Trigonal Ti3TaTl2C2 from first principles

Ti3TaTl2C2 was derived from Ti3TaIn2C2 (P3m1; itself a constructed crystal) by replacing In by Tl.

The geometry is from r2SCAN (our DFT code, 500 eV cutoff) under symmetry constraints. Values from the hybrid HSE06 (our DFT code), PBEsol (our DFT code) and the hybrid HISS+SOC (our DFT code) follow a separate relaxation.

Computing times, on virtual CPUs of a shared AMD EPYC server
Method | k-points | One run
r2SCAN (our DFT code) | 13×13×3 | 81 s on 1 CPU
PBEsol (our DFT code) | 13×13×3 | 55 s on 1 CPU
SCAN (VASP) | 13×13×3 | not given
HSE06 (our DFT code) | 11×11×3 | 79 s on 6 CPUs
HISS+SOC (our DFT code) | 11×11×3 | 4.7 min on 16 CPUs
PBEsol+DMFT (w2dynamics) | 14×14×4 | not given
One run is the wall time to compute the 8-atom cell from scratch, at fixed geometry with those k-points, plus any analysis of its bands, orbitals and charges, which differs between methods. DMFT's k-points and times are for primitive cells, which can have fewer atoms, and one run covers its bands and all the iterations of its loop.

The formation energy's elemental references include diamond-cubic C. HSE06 tends to make a metal's bands too wide and its moments too large, so a GGA is often nearer to measurement. HISS+SOC tends to make a metal's bands too wide and its moments too large, so a GGA is often nearer to measurement. HISS is a doubly range-separated hybrid on PBE, with exact exchange only at middle range. The density of states is a broadened average over interpolated bands, and can be 20% or more from the value at the Fermi level itself.

The crystal is trigonal (P3m1). Its primitive cell in POSCAR format:
Ti3TaTl2C2
1.0
3.16 0 0
-1.58 2.7366 0
0 0 14.2092
C Ti Tl Ta
2 3 2 1
Direct
0.6667 0.3333 0.4179
0.6667 0.3333 0.923
0 0 0.9998
0 0 0.3406
0.3333 0.6667 0.4952
0 0 0.6636
0.3333 0.6667 0.1702
0.3333 0.6667 0.8378

At 0 K, PBEsol finds no imaginary vibration at the zone centre.

Property | r2SCAN | HSE06 | PBEsol | HISS+SOC
Formation energy (eV/atom) | −0.641 | −0.651 | −0.615 | n/a
Volume per atom (Å³) | 15.36 | 15.15 | 15.03 | 14.91
Bulk modulus (GPa) | 141 | 156 | 145 | n/a
Density of states at E_F (states/eV per atom) | 0.37 | 0.26 | 0.37 | 0.24
Shear modulus (GPa) | 90 | 106 | 91 | n/a
Debye temperature from elasticity (K) | 393 | 426 | 396 | n/a
Highest phonon at Γ (cm⁻¹) | n/a | 660 | 662 | n/a

It has no band gap in r2SCAN, and the states at the Fermi level are mainly Ti d and Ta d. It has none in HSE06 or HISS+SOC either. GAM in the program VASP disagrees on the formation energy, giving −0.126 eV/atom. Dynamical mean-field theory (PBEsol+DMFT in w2dynamics; U = 3.7 eV and J = 0.57 eV on Ti d) describes the paramagnet at 600 K. Such results depend on U and J. The paramagnet is a Fermi liquid. It has a mass enhancement of 1.1 and no large unscreened d moment.